Relaxed structures: Fm-3m NbN(100) on Fm-3m InTe(100)

2 cells of NbN(100) on 1 of InTe(100), with [010] along [011]; the film is strained by −0.5% and −0.5% in the plane and +0.4% along its normal. The learned potential PET-MAD placed the film on the substrate, for up to three pairs of terminations. DFT then relaxed up to 6 Å on each side of the interface, with the rest of the substrate held and the rest of the film rigid, and the same atoms of each slab alone.

The interface (4 In, 12 N, 12 Nb and 4 Te atoms), relaxed in r2SCAN+rVV10:
32
Lattice="4.3823 0 0 0 4.3823 0 0 0 38.4" pbc="T T F"
Te 4.38 4.377 7.48
In 2.188 2.183 7.765
In 0.001 4.377 10.593
Te 2.191 2.188 10.777
In 2.195 2.183 14.016
Te 0.004 4.373 13.966
Te 2.194 2.182 17.012
In 0.014 4.366 17.078
N 0.006 2.201 19.902
N 2.172 4.369 19.902
Nb 4.346 0.025 20.045
Nb 2.213 2.164 20.018
Nb 2.276 0.102 22.115
Nb 4.266 2.103 22.116
N 2.075 2.293 22.169
N 0.087 4.292 22.186
Nb 4.262 0.108 24.337
Nb 2.292 2.089 24.336
N 0.092 2.289 24.343
N 2.081 4.288 24.343
Nb 2.179 0.004 26.522
N 4.37 0.004 26.522
N 2.179 2.195 26.522
Nb 4.37 2.195 26.522
N 2.182 0.006 28.689
N 4.373 2.197 28.689
Nb 4.375 0.007 28.883
Nb 2.183 2.198 28.883
Nb 2.188 0.006 30.808
Nb 4.379 2.197 30.808
N 4.38 0.006 31.087
N 2.189 2.197 31.087

The slab of Fm-3m InTe(100) alone (4 In and 4 Te atoms), relaxed in r2SCAN+rVV10:
8
Lattice="4.3823 0 0 0 4.3823 0 0 0 23.04" pbc="T T F"
Te 4.38 4.377 6.688
In 2.188 2.183 6.973
In 0.001 4.377 9.801
Te 2.191 2.188 9.985
Te 0 0 13.153
In 2.19 2.191 13.415
In 4.379 4.379 16.197
Te 2.187 2.187 16.519

The strained slab of Fm-3m NbN(100) alone (12 N and 12 Nb atoms), relaxed in r2SCAN+rVV10:
24
Lattice="4.3823 0 0 0 4.3823 0 0 0 25.6" pbc="T T F"
N 2.047 0.027 7.092
N 4.223 2.215 7.097
Nb 4.26 0.017 7.456
Nb 2.017 2.219 7.452
Nb 4.298 2.263 9.414
Nb 1.947 4.381 9.408
N 4.139 0.068 9.542
N 2.107 2.194 9.54
N 4.337 2.33 11.654
N 1.934 4.318 11.653
Nb 4.113 0.151 11.763
Nb 2.158 2.114 11.77
Nb 2.026 0.036 13.894
N 4.217 0.036 13.894
N 2.026 2.228 13.894
Nb 4.217 2.228 13.894
N 2.029 0.038 16.06
N 4.22 2.229 16.06
Nb 4.221 0.039 16.255
Nb 2.03 2.23 16.255
Nb 2.035 0.038 18.179
Nb 4.226 2.229 18.179
N 4.227 0.038 18.458
N 2.036 2.23 18.458
